Relaxed structures from a DFT study of gaseous MoO2H; name: hydridodioxomolybdenum

They can include metastable forms and fragments. An ion may have rearranged or come apart. Learned potentials proposed many of the starting structures.

The neutral form of Mo(O)2H (1 H, 1 Mo and 2 O atoms, doublet), relaxed in ωB97X-D3(BJ):
4
pbc="F F F"
Mo -0.334 -0.015 -0.264
O 0.889 -0.929 -0.941
O 0.109 1.586 -0.095
H -0.665 -0.642 1.301

The cation of Mo(O)2H (1 H, 1 Mo and 2 O atoms, charge +1, triplet), relaxed in ωB97X-D3(BJ):
4
pbc="F F F"
Mo -0.483 0.497 -0.645
O 0.216 -1.064 0.024
O -0.456 2.032 -0.119
H 0.724 -1.465 0.74

The anion of Mo(O)2H (1 H, 1 Mo and 2 O atoms, charge -1, triplet), relaxed in ωB97X-D3(BJ):
4
pbc="F F F"
Mo 0.03 0.026 -0.049
O 0.803 -1.061 -1.15
O -0.049 1.752 -0.156
H -0.784 -0.717 1.355
